Relaxed crystal structures

BaCu3SbO5 (P4/nmm), relaxed in r2SCAN:
{"group": "P4/nmm", "origin": 2, "cell": {"a": 6.401, "c": 9.312}, "sites": [["Ba", "2c", 0.25, 0.25, 0.3013], ["Cu", "2a", 0.75, 0.25, 0], ["Cu", "4d", 0, 0, 0], ["Sb", "2c", 0.25, 0.25, 0.7589], ["O", "2c", 0.25, 0.25, 0.5605], ["O", "8j", 0.035, 0.035, 0.8108]]}

BaCu3SbO5 (Immm), relaxed in r2SCAN:
{"group": "Immm", "cell": {"a": 6.181, "b": 9.466, "c": 11.042}, "sites": [["Ba", "4i", 0, 0, 0.3413], ["Cu", "4g", 0, 0.3116, 0], ["Cu", "8k", 0.25, 0.25, 0.25], ["Sb", "4h", 0, 0.3386, 0.5], ["O", "4e", 0.2901, 0, 0], ["O", "8l", 0, 0.3206, 0.3159], ["O", "8n", 0.2911, 0.324, 0]]}

BaCu3SbO5 (P2221), relaxed in r2SCAN:
{"group": "P222_1", "cell": {"a": 4.003, "b": 12.408, "c": 5.908}, "sites": [["Ba", "2c", 0, 0.1349, 0.25], ["Cu", "2c", 0, 0.498, 0.25], ["Cu", "4e", 0.4318, 0.3617, 0.5219], ["Sb", "2d", 0.5, 0.8864, 0.25], ["O", "2a", 0.5007, 0, 0], ["O", "2b", 0.7262, 0.5, 0], ["O", "2c", 0, 0.9034, 0.25], ["O", "4e", 0.4914, 0.2179, 0.9956]]}

BaCu3SbO5 (P2/m), relaxed in r2SCAN:
{"group": "P2/m", "cell": {"a": 3.964, "b": 12.59, "c": 5.971, "beta": 89.99}, "sites": [["Ba", "2l", 0.5, 0.1462, 0.5], ["Sb", "2i", 0, 0.1227, 0], ["O", "2m", 0.0003, 0, 0.2239], ["O", "2j", 0.5, 0.1247, 0], ["O", "4o", -0.0065, 0.2214, 0.2527], ["Cu", "4o", 0.0693, 0.3635, 0.2334], ["O", "2n", 0.2282, 0.5, 0.2501], ["Cu", "1e", 0.5, 0.5, 0], ["Cu", "1h", 0.5, 0.5, 0.5]]}

BaCu3SbO5 (P2/c), relaxed in r2SCAN:
{"group": "P2/c", "cell": {"a": 4.022, "b": 48.882, "c": 5.919, "beta": 90}, "sites": [["Cu", "2a", 0, 0, 0], ["O", "4g", 0, 0.0369, 0.0024], ["Sb", "2e", 0, 0.063, 0.25], ["O", "2f", 0.5, 0.0673, 0.25], ["Ba", "2f", 0.5, 0.942, 0.25], ["O", "4g", 0, 0.0919, 0], ["Sb", "2e", 0, 0.8792, 0.25], ["O", "2f", 0.5, 0.8835, 0.25], ["Ba", "2f", 0.5, 0.1258, 0.25], ["O", "4g", 0, 0.1469, 0.9976], ["Cu", "4g", 0, 0.1838, -0.0004], ["O", "4g", 0, 0.2208, 0.0021], ["Sb", "2e", 0, 0.2468, 0.25], ["O", "2f", 0.5, 0.2512, 0.25], ["Ba", "2f", 0.5, 0.7583, 0.25], ["O", "4g", 0.0002, 0.2759, 0.0009], ["Sb", "2e", 0, 0.6955, 0.25], ["O", "2f", 0.5, 0.6997, 0.25], ["Ba", "2f", 0.5, 0.3098, 0.25], ["O", "4g", -0.0083, 0.331, 0.9954], ["Cu", "4g", 0.0748, 0.3673, 0.9771], ["O", "4g", 0.2298, 0.4025, 0.0002], ["Cu", "2f", 0.5, 0.4032, 0.25], ["Cu", "2f", 0.5, 0.5962, 0.25], ["Cu", "4g", -0.0054, 0.4348, 0.0005], ["O", "4g", 0.7687, 0.4676, 0.0001], ["Cu", "2f", 0.5, 0.4676, 0.25], ["Cu", "2f", 0.5, 0.5326, 0.25], ["Cu", "2c", 0, 0.5, 0]]}

BaCu3SbO5 (C2/m), relaxed in r2SCAN:
{"group": "C2/m", "cell": {"a": 7.91, "b": 25.165, "c": 5.995, "beta": 89.99}, "sites": [["Ba", "8j", 0.25, 0.0732, 0.4939], ["Sb", "4g", 0, 0.0614, 0], ["Sb", "4g", 0, 0.5614, 0], ["O", "4i", 0.9904, 0, 0.2227], ["O", "4i", 0.5099, 0, 0.2226], ["O", "8j", 0.2499, 0.0623, 0.0251], ["O", "8j", 0.9891, 0.1108, 0.2515], ["O", "8j", 0.5044, 0.1106, 0.2521], ["Cu", "8j", 0.0308, 0.1817, 0.2331], ["Cu", "8j", 0.539, 0.1818, 0.2326], ["O", "8j", 0.1148, 0.2495, 0.2502], ["Cu", "4e", 0.25, 0.25, 0], ["Cu", "4f", 0.25, 0.25, 0.5]]}

BaCu3SbO5 (P2/c), no spin, relaxed in r2SCAN:
{"group": "P2/c", "cell": {"a": 3.979, "b": 49.556, "c": 5.999, "beta": 90}, "sites": [["Cu", "2a", 0, 0, 0], ["O", "4g", 0, 0.0365, 0.9955], ["Sb", "2e", 0, 0.0612, 0.25], ["O", "2f", 0.5, 0.0606, 0.25], ["Ba", "2f", 0.5, 0.9445, 0.25], ["O", "4g", 0, 0.0924, 0.0276], ["Sb", "2e", 0, 0.1236, 0.25], ["O", "2f", 0.5, 0.1243, 0.25], ["Ba", "2f", 0.5, 0.8707, 0.25], ["O", "4g", 0, 0.1483, 0.9955], ["Cu", "4g", 0, 0.1848, 0.0005], ["O", "4g", 0, 0.2213, 0.0048], ["Sb", "2e", 0, 0.7541, 0.25], ["O", "2f", 0.5, 0.7546, 0.25], ["Ba", "2f", 0.5, 0.2405, 0.25], ["O", "4g", 0.0001, 0.2772, 0.9726], ["Sb", "2e", 0, 0.6917, 0.25], ["O", "2f", 0.5, 0.691, 0.25], ["Ba", "2f", 0.5, 0.3147, 0.25], ["O", "4g", 0.9939, 0.3334, 0.0021], ["Cu", "4g", 0.076, 0.3694, 0.9829], ["O", "4g", 0.2332, 0.404, 0], ["Cu", "2f", 0.5, 0.4047, 0.25], ["Cu", "2f", 0.5, 0.5947, 0.25], ["Cu", "4g", 0.9947, 0.4358, 0.0005], ["O", "4g", 0.765, 0.468, 0.0001], ["Cu", "2f", 0.5, 0.4681, 0.25], ["Cu", "2f", 0.5, 0.532, 0.25], ["Cu", "2c", 0, 0.5, 0]]}

BaCu3SbO5 (C2/c), relaxed in r2SCAN:
{"group": "C2/c", "cell": {"a": 26.229, "b": 9.191, "c": 5.359, "beta": 101.21}, "sites": [["Ba", "8f", 0.1379, 0.2457, 0.3913], ["Cu", "8f", 0.0002, 0.2501, -0.0008], ["Cu", "8f", 0.0516, 0.0107, 0.7937], ["Cu", "8f", 0.0518, 0.4905, 0.8049], ["Sb", "8f", 0.2497, 0.0828, 0.0044], ["O", "8f", 0.0596, 0.3655, 0.5499], ["O", "8f", 0.0599, 0.1343, 0.0655], ["O", "8f", 0.2055, 0.055, 0.6583], ["O", "8f", 0.2064, 0.2519, 0.0711], ["O", "8f", 0.2072, 0.4416, 0.6471]]}
